Relaxed crystal structures

CsUVO6 (P21/c), relaxed in r2SCAN:
{"group": "P2_1/c", "cell": {"a": 7.443, "b": 8.424, "c": 10.529, "beta": 105.81}, "sites": [["Cs", "4e", 0.0378, 0.2306, 0.3641], ["U", "4e", 0.4873, 0.021, 0.1806], ["V", "4e", 0.3963, 0.6481, 0.9439], ["O", "4e", 0.1762, 0.6327, 0.9301], ["O", "4e", 0.2403, 0.0639, 0.1236], ["O", "4e", 0.2667, 0.023, 0.7613], ["O", "4e", 0.4234, 0.7091, 0.7841], ["O", "4e", 0.466, 0.0595, 0.3938], ["O", "4e", 0.4682, 0.6566, 0.5055]]}

CaZrV2O8 (I-4m2), relaxed in r2SCAN:
{"group": "I-4m2", "cell": {"a": 7.011, "c": 6.143}, "sites": [["Ca", "2a", 0, 0, 0], ["Zr", "2c", 0, 0.5, 0.25], ["V", "2b", 0, 0, 0.5], ["V", "2d", 0, 0.5, 0.75], ["O", "8i", 0.1964, 0, 0.6649], ["O", "8i", 0.3219, 0, 0.0612]]}
